Relaxed surfaces of Sr4MnPdO8 (Cmmm)

Miller indices refer to the conventional cell with roughly a = 5.6 Å, b = 12.6 Å, c = 5.6 Å. A slab's termination, or an adsorbate's site, needn't be the most stable one. Unless it was free, the lattice is the bulk crystal's, which may come from another functional.

A (010) slab (2 Mn, 16 O, 2 Pd and 8 Sr atoms, net moment 6.2 μB), relaxed in RPBE with the first 8 atoms held:
28
Lattice="5.5754 0 0 0 5.578 0 0 0 25.885" pbc="T T F"
Sr 0 0 11.592
Sr 2.788 2.789 11.575
O 2.788 0 11.732
O 0 2.789 11.834
O 2.788 2.789 14.051
O 0 0 14.153
Sr 2.788 0 14.293
Sr 0 2.789 14.31
O 0 2.789 7.674
O 2.788 0 7.818
Sr 0 0 7.982
Sr 2.788 2.789 7.979
Mn 2.788 0 9.74
O 1.426 1.36 9.737
O 4.149 1.36 9.737
Pd 0 2.789 9.746
O 1.426 4.218 9.737
O 4.149 4.218 9.737
Mn 0 0 16.145
O 1.362 1.36 16.148
O 4.214 1.36 16.148
Pd 2.788 2.789 16.139
O 1.362 4.218 16.148
O 4.214 4.218 16.148
Sr 2.788 0 17.903
Sr 0 2.789 17.906
O 0 0 18.067
O 2.788 2.789 18.211

A (010) slab with O added as an adsorbate (2 Mn, 17 O, 2 Pd and 8 Sr atoms, net moment 6 μB), relaxed in RPBE with the first 18 atoms held:
29
Lattice="5.5754 0 0 0 5.578 0 0 0 25.885" pbc="T T F"
O 0 2.789 6.424
O 2.788 0 6.568
Sr 0 0 6.732
Sr 2.788 2.789 6.729
Mn 2.788 0 8.49
O 1.426 1.36 8.487
O 4.149 1.36 8.487
Pd 0 2.789 8.496
O 1.426 4.218 8.487
O 4.149 4.218 8.487
Sr 0 0 10.342
Sr 2.788 2.789 10.325
O 2.788 0 10.482
O 0 2.789 10.584
O 2.788 2.789 12.801
O 0 0 12.903
Sr 2.788 0 13.043
Sr 0 2.789 13.06
Mn 5.567 0.007 14.751
O 4.239 1.343 14.933
Pd 2.79 2.786 14.897
O 1.35 1.332 14.962
O 1.327 4.242 15.027
O 4.233 4.236 14.964
Sr 0.016 2.815 16.783
Sr 2.759 5.561 16.78
O 2.828 2.747 16.939
O 5.371 0.206 17.057
O 0.557 5.018 17.999

A (010) slab with O added as an adsorbate (2 Mn, 17 O, 2 Pd and 8 Sr atoms, net moment 6 μB), relaxed in RPBE with the first 18 atoms held:
29
Lattice="5.5754 0 0 0 5.578 0 0 0 25.885" pbc="T T F"
O 0 2.789 6.424
O 2.788 0 6.568
Sr 0 0 6.732
Sr 2.788 2.789 6.729
Mn 2.788 0 8.49
O 1.426 1.36 8.487
O 4.149 1.36 8.487
Pd 0 2.789 8.496
O 1.426 4.218 8.487
O 4.149 4.218 8.487
Sr 0 0 10.342
Sr 2.788 2.789 10.325
O 2.788 0 10.482
O 0 2.789 10.584
O 2.788 2.789 12.801
O 0 0 12.903
Sr 2.788 0 13.043
Sr 0 2.789 13.06
Mn 0 5.572 14.746
Pd 2.788 2.785 14.899
O 1.346 4.236 14.937
O 4.23 4.236 14.937
O 1.34 1.317 15.024
O 4.235 1.317 15.024
Sr 0 2.756 16.768
Sr 2.788 5.562 16.763
O 2.788 2.823 16.944
O 0 5.272 17.08
O 0 0.636 18.136

A (010) slab with Cl added as an adsorbate (1 Cl, 2 Mn, 16 O, 2 Pd and 8 Sr atoms, net moment 5.1 μB), relaxed in RPBE with the first 18 atoms held:
29
Lattice="5.5754 0 0 0 5.578 0 0 0 25.885" pbc="T T F"
O 0 2.789 6.424
O 2.788 0 6.568
Sr 0 0 6.732
Sr 2.788 2.789 6.729
Mn 2.788 0 8.49
O 1.426 1.36 8.487
O 4.149 1.36 8.487
Pd 0 2.789 8.496
O 1.426 4.218 8.487
O 4.149 4.218 8.487
Sr 0 0 10.342
Sr 2.788 2.789 10.325
O 2.788 0 10.482
O 0 2.789 10.584
O 2.788 2.789 12.801
O 0 0 12.903
Sr 2.788 0 13.043
Sr 0 2.789 13.06
O 4.014 4.415 14.721
Mn 0.096 0.01 14.913
Pd 2.854 2.807 14.908
O 1.172 3.961 14.901
O 1.613 1.075 15.047
O 4.536 1.581 14.993
O 5.401 5.305 16.666
O 2.923 2.893 16.921
Sr 2.893 5.545 16.944
Sr 0.14 2.738 16.954
Cl 0.979 0.796 19.047

A (010) slab with Cl added as an adsorbate (1 Cl, 2 Mn, 16 O, 2 Pd and 8 Sr atoms, net moment 5.1 μB), relaxed in RPBE with the first 18 atoms held:
29
Lattice="5.5754 0 0 0 5.578 0 0 0 25.885" pbc="T T F"
O 0 2.789 6.424
O 2.788 0 6.568
Sr 0 0 6.732
Sr 2.788 2.789 6.729
Mn 2.788 0 8.49
O 1.426 1.36 8.487
O 4.149 1.36 8.487
Pd 0 2.789 8.496
O 1.426 4.218 8.487
O 4.149 4.218 8.487
Sr 0 0 10.342
Sr 2.788 2.789 10.325
O 2.788 0 10.482
O 0 2.789 10.584
O 2.788 2.789 12.801
O 0 0 12.903
Sr 2.788 0 13.043
Sr 0 2.789 13.06
O 1.376 4.221 14.6
O 4.2 4.221 14.6
Mn 0 0.028 14.888
Pd 2.788 2.837 14.893
O 1.35 1.343 15.106
O 4.226 1.343 15.106
O 0 5.17 16.61
Sr 2.788 0.024 16.916
Sr 0 2.741 16.881
O 2.788 2.997 16.916
Cl 0 0.837 19.033

A (010) slab (2 Mn, 16 O, 2 Pd and 8 Sr atoms, net moment 6 μB), relaxed in RPBE with the first 18 atoms held:
28
Lattice="5.5754 0 0 0 5.578 0 0 0 25.885" pbc="T T F"
O 0 2.789 6.424
O 2.788 0 6.568
Sr 0 0 6.732
Sr 2.788 2.789 6.729
Mn 2.788 0 8.49
O 1.426 1.36 8.487
O 4.149 1.36 8.487
Pd 0 2.789 8.496
O 1.426 4.218 8.487
O 4.149 4.218 8.487
Sr 0 0 10.342
Sr 2.788 2.789 10.325
O 2.788 0 10.482
O 0 2.789 10.584
O 2.788 2.789 12.801
O 0 0 12.903
Sr 2.788 0 13.043
Sr 0 2.789 13.06
Mn 0 0 14.927
O 1.588 1.123 14.934
O 4.451 1.588 14.947
Pd 2.788 2.789 14.92
O 1.123 3.991 14.945
O 3.987 4.456 14.936
Sr 2.785 0.001 16.771
Sr 5.573 2.792 16.779
O 0.001 0.001 16.865
O 2.787 2.789 17.01

A (010) slab with H added as an adsorbate (1 H, 2 Mn, 16 O, 2 Pd and 8 Sr atoms, net moment 6.6 μB), relaxed in RPBE with the first 18 atoms held:
29
Lattice="5.5754 0 0 0 5.578 0 0 0 25.885" pbc="T T F"
O 0 2.789 6.424
O 2.788 0 6.568
Sr 0 0 6.732
Sr 2.788 2.789 6.729
Mn 2.788 0 8.49
O 1.426 1.36 8.487
O 4.149 1.36 8.487
Pd 0 2.789 8.496
O 1.426 4.218 8.487
O 4.149 4.218 8.487
Sr 0 0 10.342
Sr 2.788 2.789 10.325
O 2.788 0 10.482
O 0 2.789 10.584
O 2.788 2.789 12.801
O 0 0 12.903
Sr 2.788 0 13.043
Sr 0 2.789 13.06
Mn 0 0.001 14.691
Pd 2.788 2.789 14.933
O 1.312 1.312 15.026
O 4.264 1.312 15.026
O 1.312 4.267 15.028
O 4.263 4.267 15.028
Sr 2.788 5.576 16.749
Sr 0 2.791 16.751
O 2.788 2.788 17.01
O 0 5.572 17.719
H 0 5.574 18.691

A (010) slab with CO added as an adsorbate (1 C, 2 Mn, 17 O, 2 Pd and 8 Sr atoms, net moment 6.1 μB), relaxed in RPBE with the first 18 atoms held:
30
Lattice="5.5754 0 0 0 5.578 0 0 0 25.885" pbc="T T F"
O 0 2.789 6.424
O 2.788 0 6.568
Sr 0 0 6.732
Sr 2.788 2.789 6.729
Mn 2.788 0 8.49
O 1.426 1.36 8.487
O 4.149 1.36 8.487
Pd 0 2.789 8.496
O 1.426 4.218 8.487
O 4.149 4.218 8.487
Sr 0 0 10.342
Sr 2.788 2.789 10.325
O 2.788 0 10.482
O 0 2.789 10.584
O 2.788 2.789 12.801
O 0 0 12.903
Sr 2.788 0 13.043
Sr 0 2.789 13.06
Pd 2.794 2.791 14.921
Mn 0.011 0 14.981
O 1.565 1.165 15.005
O 4.019 4.413 15.028
O 4.396 1.557 15.124
O 1.175 4.014 15.07
Sr 2.795 0.015 16.794
Sr 0.007 2.812 16.838
O 0.025 5.568 16.866
O 1.985 1.998 18.55
O 3.599 3.614 18.556
C 2.789 2.807 19.047

A (010) slab with CO added as an adsorbate (1 C, 2 Mn, 17 O, 2 Pd and 8 Sr atoms, net moment 6 μB), relaxed in RPBE with the first 18 atoms held:
30
Lattice="5.5754 0 0 0 5.578 0 0 0 25.885" pbc="T T F"
O 0 2.789 6.424
O 2.788 0 6.568
Sr 0 0 6.732
Sr 2.788 2.789 6.729
Mn 2.788 0 8.49
O 1.426 1.36 8.487
O 4.149 1.36 8.487
Pd 0 2.789 8.496
O 1.426 4.218 8.487
O 4.149 4.218 8.487
Sr 0 0 10.342
Sr 2.788 2.789 10.325
O 2.788 0 10.482
O 0 2.789 10.584
O 2.788 2.789 12.801
O 0 0 12.903
Sr 2.788 0 13.043
Sr 0 2.789 13.06
Mn 0.009 0 14.948
Pd 2.804 2.789 14.864
O 1.383 1.364 15.038
O 1.383 4.214 15.038
O 4.214 1.364 15.088
O 4.214 4.214 15.088
Sr 2.766 0 16.688
Sr 0.043 2.789 16.746
O 0.033 0 16.862
O 2.475 2.789 17.888
C 3.16 2.789 18.958
O 4.354 2.789 19.211

A (010) slab with CO added as an adsorbate (1 C, 2 Mn, 17 O, 2 Pd and 8 Sr atoms, net moment 6.1 μB), relaxed in RPBE with the first 18 atoms held:
30
Lattice="5.5754 0 0 0 5.578 0 0 0 25.885" pbc="T T F"
O 0 2.789 6.424
O 2.788 0 6.568
Sr 0 0 6.732
Sr 2.788 2.789 6.729
Mn 2.788 0 8.49
O 1.426 1.36 8.487
O 4.149 1.36 8.487
Pd 0 2.789 8.496
O 1.426 4.218 8.487
O 4.149 4.218 8.487
Sr 0 0 10.342
Sr 2.788 2.789 10.325
O 2.788 0 10.482
O 0 2.789 10.584
O 2.788 2.789 12.801
O 0 0 12.903
Sr 2.788 0 13.043
Sr 0 2.789 13.06
O 1.363 1.371 14.781
O 4.212 1.371 14.781
Mn 0 0.023 14.899
Pd 2.788 2.796 14.89
O 1.356 4.223 15.021
O 4.22 4.223 15.021
Sr 2.788 0.035 16.691
Sr 0 2.763 16.661
O 0 0.13 16.802
O 2.788 2.704 16.97
C 2.788 4.033 19.282
O 2.788 3.194 20.061

A (010) slab with CO added as an adsorbate (1 C, 2 Mn, 17 O, 2 Pd and 8 Sr atoms, net moment 6 μB), relaxed in RPBE with the first 18 atoms held:
30
Lattice="5.5754 0 0 0 5.578 0 0 0 25.885" pbc="T T F"
O 0 2.789 6.424
O 2.788 0 6.568
Sr 0 0 6.732
Sr 2.788 2.789 6.729
Mn 2.788 0 8.49
O 1.426 1.36 8.487
O 4.149 1.36 8.487
Pd 0 2.789 8.496
O 1.426 4.218 8.487
O 4.149 4.218 8.487
Sr 0 0 10.342
Sr 2.788 2.789 10.325
O 2.788 0 10.482
O 0 2.789 10.584
O 2.788 2.789 12.801
O 0 0 12.903
Sr 2.788 0 13.043
Sr 0 2.789 13.06
O 3.987 1.124 14.943
O 1.123 1.587 14.944
Pd 2.786 2.788 14.913
O 4.447 3.99 14.934
O 1.584 4.45 14.927
Mn 5.574 5.577 14.925
Sr 5.573 2.798 16.766
Sr 2.788 5.565 16.791
O 5.574 5.566 16.847
O 2.786 2.82 17.01
C 2.764 1.617 19.376
O 2.755 2.494 20.113

A (010) slab with OH added as an adsorbate (1 H, 2 Mn, 17 O, 2 Pd and 8 Sr atoms, net moment 5.1 μB), relaxed in RPBE with the first 18 atoms held:
30
Lattice="5.5754 0 0 0 5.578 0 0 0 25.885" pbc="T T F"
O 0 2.789 6.424
O 2.788 0 6.568
Sr 0 0 6.732
Sr 2.788 2.789 6.729
Mn 2.788 0 8.49
O 1.426 1.36 8.487
O 4.149 1.36 8.487
Pd 0 2.789 8.496
O 1.426 4.218 8.487
O 4.149 4.218 8.487
Sr 0 0 10.342
Sr 2.788 2.789 10.325
O 2.788 0 10.482
O 0 2.789 10.584
O 2.788 2.789 12.801
O 0 0 12.903
Sr 2.788 0 13.043
Sr 0 2.789 13.06
O 4.386 4.059 14.679
Mn 5.554 0.065 14.918
O 3.969 1.186 14.906
Pd 2.802 2.866 14.907
O 1.565 4.52 14.964
O 1.095 1.595 15.061
O 5.307 5.402 16.705
Sr 2.655 0.174 16.909
Sr 5.552 2.835 16.92
O 2.915 2.97 16.919
O 1.049 1.252 18.589
H 0.578 0.774 19.288

A (010) slab with C added as an adsorbate (1 C, 2 Mn, 16 O, 2 Pd and 8 Sr atoms, net moment 8.2 μB), relaxed in RPBE with the first 18 atoms held:
29
Lattice="5.5754 0 0 0 5.578 0 0 0 25.885" pbc="T T F"
O 0 2.789 6.424
O 2.788 0 6.568
Sr 0 0 6.732
Sr 2.788 2.789 6.729
Mn 2.788 0 8.49
O 1.426 1.36 8.487
O 4.149 1.36 8.487
Pd 0 2.789 8.496
O 1.426 4.218 8.487
O 4.149 4.218 8.487
Sr 0 0 10.342
Sr 2.788 2.789 10.325
O 2.788 0 10.482
O 0 2.789 10.584
O 2.788 2.789 12.801
O 0 0 12.903
Sr 2.788 0 13.043
Sr 0 2.789 13.06
Mn 0 0 14.907
O 1.37 1.351 14.877
O 4.205 1.351 14.877
Pd 2.788 2.789 14.889
O 1.37 4.227 14.877
O 4.205 4.227 14.877
Sr 2.788 0 16.704
Sr 0 2.789 16.746
O 0 0 16.765
O 2.788 2.789 16.92
C 0 2.789 19.628

A (010) slab with C added as an adsorbate (1 C, 2 Mn, 16 O, 2 Pd and 8 Sr atoms, net moment 5.1 μB), relaxed in RPBE with the first 18 atoms held:
29
Lattice="5.5754 0 0 0 5.578 0 0 0 25.885" pbc="T T F"
O 0 2.789 6.424
O 2.788 0 6.568
Sr 0 0 6.732
Sr 2.788 2.789 6.729
Mn 2.788 0 8.49
O 1.426 1.36 8.487
O 4.149 1.36 8.487
Pd 0 2.789 8.496
O 1.426 4.218 8.487
O 4.149 4.218 8.487
Sr 0 0 10.342
Sr 2.788 2.789 10.325
O 2.788 0 10.482
O 0 2.789 10.584
O 2.788 2.789 12.801
O 0 0 12.903
Sr 2.788 0 13.043
Sr 0 2.789 13.06
Mn 0 0.003 14.69
Pd 2.788 2.783 14.946
O 1.272 1.269 15.149
O 4.304 1.269 15.149
O 1.273 4.301 15.125
O 4.302 4.301 15.125
Sr 0 2.816 16.702
Sr 2.788 5.557 16.655
O 2.788 2.791 17.036
C 0 5.177 18.658
O 0 0.433 19.476

A (010) slab (2 Mn, 16 O, 2 Pd and 8 Sr atoms, net moment 6.2 μB), relaxed in RPBE with the first 18 atoms held:
28
Lattice="5.5754 0 0 0 5.578 0 0 0 25.885" pbc="T T F"
O 0 2.789 6.424
O 2.788 0 6.568
Sr 0 0 6.732
Sr 2.788 2.789 6.729
Mn 2.788 0 8.49
O 1.426 1.36 8.487
O 4.149 1.36 8.487
Pd 0 2.789 8.496
O 1.426 4.218 8.487
O 4.149 4.218 8.487
Sr 0 0 10.342
Sr 2.788 2.789 10.325
O 2.788 0 10.482
O 0 2.789 10.584
O 2.788 2.789 12.801
O 0 0 12.903
Sr 2.788 0 13.043
Sr 0 2.789 13.06
Mn 0 0 14.896
O 1.362 1.36 14.899
O 4.214 1.36 14.899
Pd 2.788 2.789 14.889
O 1.362 4.218 14.899
O 4.214 4.218 14.899
Sr 2.788 0 16.653
Sr 0 2.789 16.656
O 0 0 16.816
O 2.788 2.789 16.961

A (010) slab (2 Mn, 16 O, 2 Pd and 8 Sr atoms, net moment 6.2 μB), relaxed in r2SCAN with the first 8 atoms held:
28
Lattice="5.4565 0 0 0 5.4584 0 0 0 25.699" pbc="T T F"
Sr 0 0 11.531
Sr 2.728 2.729 11.51
O 2.728 0 11.663
O 0 2.729 11.752
O 2.728 2.729 13.947
O 0 0 14.036
Sr 2.728 0 14.168
Sr 0 2.729 14.189
O 0 2.729 7.681
O 2.728 0 7.804
Sr 2.728 2.729 7.948
Sr 0 0 7.951
Mn 2.728 0 9.705
O 1.395 1.333 9.699
O 4.062 1.333 9.699
Pd 0 2.729 9.709
O 1.395 4.126 9.699
O 4.062 4.126 9.699
Mn 0 0 15.994
O 1.333 1.333 16
O 4.123 1.333 16
Pd 2.728 2.729 15.989
O 1.333 4.126 16
O 4.123 4.126 16
Sr 2.728 0 17.748
Sr 0 2.729 17.751
O 0 0 17.895
O 2.728 2.729 18.018

A (001) slab (2 Mn, 16 O, 2 Pd and 8 Sr atoms, net moment 6 μB), relaxed in r2SCAN with the first 12 atoms held:
28
Lattice="5.4565 0 0 -2.7283 6.2471 0 0 0 26.3167" pbc="T T F"
Pd 2.728 0 11.759
Sr 0 1.784 11.759
O 2.728 2.026 11.759
O 0 4.221 11.759
Sr 2.728 4.463 11.759
O 1.333 0 13.158
O 4.123 0 13.158
Mn 0 0 14.488
Sr 2.728 1.805 14.488
O 0 1.937 14.488
O 2.728 4.31 14.488
Sr 0 4.442 14.488
O 1.61 0 7.952
O 0.019 1.88 9.038
O 2.747 4.367 9.038
Mn 0.275 0 9.055
Sr 2.779 1.879 9.064
Sr 0.051 4.368 9.064
O 3.97 0 10.199
O 1.168 0 10.573
O 3.904 0 15.601
O 1.159 0 15.948
O 2.806 2.007 17.14
O 0.078 4.24 17.14
Pd 2.894 0 17.216
Sr 0.003 1.859 17.17
Sr 2.731 4.388 17.17
O 4.395 0 18.387

A (201) slab (5 Mn, 40 O, 5 Pd and 20 Sr atoms, net moment 15 μB), relaxed in r2SCAN with the first 26 atoms held:
70
Lattice="8.7329 0 0 -0.2049 8.7305 0 0 0 27.6572" pbc="T T F"
Mn 0 0 11.983
O 7.347 1.353 11.983
Sr 5.555 3.104 11.983
Sr 2.973 5.627 11.983
O 1.181 7.377 11.983
O 1.248 1.277 12.581
O 5.531 5.662 12.636
O 4.007 1.203 13.203
Pd 2.558 2.619 13.203
O 1.109 4.035 13.203
Sr 8.098 5.737 13.203
Sr 5.546 8.231 13.203
O 3.868 3.96 13.825
O 8.113 8.306 13.77
Sr 8.294 2.134 14.423
O 6.502 3.884 14.423
Mn 5.116 5.238 14.423
O 3.731 6.591 14.423
Sr 1.939 8.342 14.423
O 6.364 6.515 15.021
O 2.119 2.17 15.076
O 6.43 0.542 15.643
Sr 4.687 2.245 15.643
Sr 2.134 4.738 15.643
O 0.391 6.441 15.643
Pd 7.674 7.857 15.643
O 8.172 8.366 7.772
Pd 0.884 0.905 8.34
O 8.131 2.281 8.491
Sr 6.503 3.894 8.513
Sr 3.74 6.593 8.513
O 2.089 8.182 8.491
O 2.27 2.324 8.809
O 6.348 6.499 8.777
Sr 6.674 0.393 9.491
O 4.854 2.252 9.527
O 2.137 4.905 9.527
Sr 0.236 6.681 9.491
Mn 3.352 3.432 9.614
O 4.68 4.791 9.921
O 0.501 0.512 10.213
Sr 3.003 0.512 10.723
Sr 0.441 3.014 10.723
O 7.416 4.685 10.681
Pd 5.965 6.106 10.663
O 4.51 7.524 10.681
O 3.042 3.114 11.329
O 7.288 7.461 11.312
O 4.73 4.842 16.232
O 0.475 0.486 16.314
Sr 7.176 4.791 16.753
Sr 4.621 7.286 16.753
O 3.127 0.369 17.001
Mn 1.7 1.74 16.998
O 0.295 3.135 17.001
O 2.978 3.049 17.418
O 7.277 7.449 17.618
Sr 7.504 1.297 18.008
O 5.677 2.863 18.046
O 2.729 5.742 18.046
Sr 1.12 7.532 18.008
Pd 4.24 4.34 18.191
O 1.32 1.351 18.759
O 5.625 5.759 18.785
Sr 3.985 1.469 19.217
Sr 1.375 4.019 19.217
Mn 6.766 6.927 19.232
O 8.264 6.301 19.72
O 6.106 8.41 19.72
O 3.596 3.681 19.939

A (112) slab (5 Mn, 40 O, 5 Pd and 20 Sr atoms, net moment 13 μB), relaxed in r2SCAN with the first 28 atoms held:
70
Lattice="6.8169 0 0 2.4493 11.3935 0 0 0 27.0319" pbc="T T F"
O 6.408 5.07 11.319
Sr 4.084 10.713 11.289
O 5.167 2.68 11.529
O 2.983 8.343 11.59
O 3.868 0.175 11.757
Sr 1.887 5.95 11.799
Pd 5.725 0.887 12.145
O 0.765 1.599 12.534
Sr 5.196 7.218 12.491
O 4.099 4.825 12.7
O 8.733 10.488 12.761
Sr 2.998 2.455 13.001
O 7.491 8.098 12.972
Mn 2.449 8.779 13.343
Sr 6.268 3.709 13.685
O 4.224 9.459 13.714
O 2.983 7.069 13.925
O 5.167 1.339 13.986
O 1.685 4.565 14.152
Sr 6.52 10.339 14.195
Pd 3.541 5.276 14.541
Sr 0.562 0.214 14.887
O 5.398 5.988 14.929
O 8.733 9.214 15.096
O 4.099 3.484 15.156
O 2.858 1.094 15.367
Sr 7.631 6.844 15.396
Mn 4.633 1.774 15.738
O 2.997 11.18 7.011
O 4.259 7.346 7.905
Sr 5.083 9.888 7.869
O 7.63 4.372 8.087
Sr 2.974 5.206 8.33
O 7.442 10.819 8.319
Mn 9.169 11.138 8.512
Sr 6.307 6.271 8.998
O 1.799 0.568 9.059
O 5.106 3.925 9.138
O 2.91 9.668 9.267
Sr 3.991 1.537 9.523
O 1.726 7.043 9.456
Pd 3.563 7.834 9.686
Sr 7.399 2.827 10.056
O 5.409 8.638 10.063
O 6.267 0.614 10.176
O 4.15 6.12 10.406
O 2.87 3.701 10.539
Sr 7.634 9.398 10.663
Mn 4.672 4.341 10.858
Sr 4.049 8.18 16.045
O 6.385 2.451 16.191
O 5.114 0.064 16.362
Sr 1.829 3.299 16.364
O 2.888 5.508 16.442
O 6.307 8.911 16.585
Pd 8.162 9.664 16.998
O 3.188 10.471 17.233
Sr 5.262 4.645 17.259
O 1.891 7.849 17.633
Sr 5.428 11.204 17.694
O 4.171 2.283 17.779
O 7.57 5.55 17.942
Mn 2.612 6.189 18.062
O 4.345 6.854 18.182
Sr 6.3 0.847 18.441
Sr 6.535 7.729 18.763
O 7.432 10.148 18.797
O 1.72 1.459 19.07
Pd 2.848 2.966 19.088
O 3.166 4.843 19.17

A (201) slab (5 Mn, 40 O, 5 Pd and 20 Sr atoms, net moment 13 μB), relaxed in r2SCAN with the first 28 atoms held:
70
Lattice="8.7329 0 0 -0.2049 8.7305 0 0 0 27.004" pbc="T T F"
O 2.997 3.068 11.33
O 7.28 7.453 11.385
Mn 0 0 11.983
O 7.347 1.353 11.983
Sr 5.555 3.104 11.983
Sr 2.973 5.627 11.983
O 1.181 7.377 11.983
O 1.248 1.277 12.581
O 5.531 5.662 12.636
O 4.007 1.203 13.203
Pd 2.558 2.619 13.203
O 1.109 4.035 13.203
Sr 8.098 5.737 13.203
Sr 5.546 8.231 13.203
O 3.868 3.96 13.825
O 8.113 8.306 13.77
Sr 8.294 2.134 14.423
O 6.502 3.884 14.423
Mn 5.116 5.238 14.423
O 3.731 6.591 14.423
Sr 1.939 8.342 14.423
O 6.364 6.515 15.021
O 2.119 2.17 15.076
O 6.43 0.542 15.643
Sr 4.687 2.245 15.643
Sr 2.134 4.738 15.643
O 0.391 6.441 15.643
Pd 7.674 7.857 15.643
O 3.976 4.07 7.695
O 8.12 8.313 7.81
Pd 0.835 0.855 8.353
O 8.08 2.238 8.502
Sr 6.412 3.923 8.465
Sr 3.771 6.502 8.465
O 2.048 8.13 8.502
O 2.225 2.277 8.803
O 6.353 6.503 8.8
Mn 3.415 3.496 9.168
Sr 6.639 0.387 9.527
Sr 0.231 6.646 9.527
O 4.76 2.287 9.562
O 2.175 4.812 9.562
O 0.506 0.518 10.212
O 4.659 4.769 10.179
Sr 3.018 0.568 10.707
Sr 0.497 3.031 10.707
O 7.442 4.704 10.684
Pd 5.973 6.115 10.689
O 4.528 7.55 10.684
O 4.724 4.836 16.159
O 0.47 0.481 16.377
Sr 7.115 4.765 16.708
Sr 4.597 7.225 16.708
O 3.136 0.358 17.003
Mn 1.709 1.75 16.962
O 0.285 3.143 17.003
O 2.961 3.031 17.561
O 7.091 7.259 17.593
Sr 7.479 1.252 18.004
Sr 1.076 7.506 18.004
O 5.667 2.837 18.198
O 2.704 5.732 18.198
Pd 4.238 4.339 18.38
O 1.329 1.36 18.788
Sr 3.974 1.321 19.064
Sr 1.228 4.003 19.064
O 5.532 5.664 19.227
Mn 6.7 6.859 19.278
O 8.253 6.266 19.681
O 6.071 8.398 19.681

A (111) slab (3 Mn, 24 O, 3 Pd and 12 Sr atoms, net moment 9 μB), relaxed in r2SCAN with the first 16 atoms held:
42
Lattice="6.8169 0 0 -2.1838 7.4026 0 0 0 26.5497" pbc="T T F"
O -0.534 3.869 11.387
O 0.534 0.155 11.475
Sr 1.635 2.495 11.958
Sr 0.562 6.202 11.964
O 3.868 3.154 12.677
O 2.858 6.879 12.703
Mn 0 0 13.275
O 6.283 1.806 13.277
Pd -1.092 3.701 13.275
O -1.65 5.596 13.272
O 1.775 0.524 13.846
O 0.765 4.249 13.873
Sr 4.071 1.201 14.586
Sr 2.998 4.908 14.592
O 4.099 7.247 15.074
O 5.167 3.533 15.163
O 1.828 0.564 7.707
Sr 2.762 2.722 8.508
Sr 1.578 6.615 8.465
O 3.776 7.179 9.129
O 4.964 3.454 9.167
Pd 1.018 0.311 9.457
O 0.605 2.276 9.541
O -0.49 5.81 9.5
Mn -0.192 3.969 9.622
O 1.765 4.562 9.832
O 2.95 0.858 10.151
Sr 5.215 1.495 10.933
Sr 4.072 5.279 10.862
Sr -0.582 5.908 15.617
Sr 0.561 2.123 15.688
O 1.683 6.544 16.399
O 2.868 2.841 16.718
Mn 4.825 3.434 16.928
O 4.028 5.127 17.009
O 5.123 1.592 17.05
Pd 3.616 7.092 17.092
O 0.857 0.223 17.421
O -0.331 3.949 17.382
Sr 1.871 4.681 18.042
Sr 3.055 0.788 18.085
O 2.806 6.839 18.843
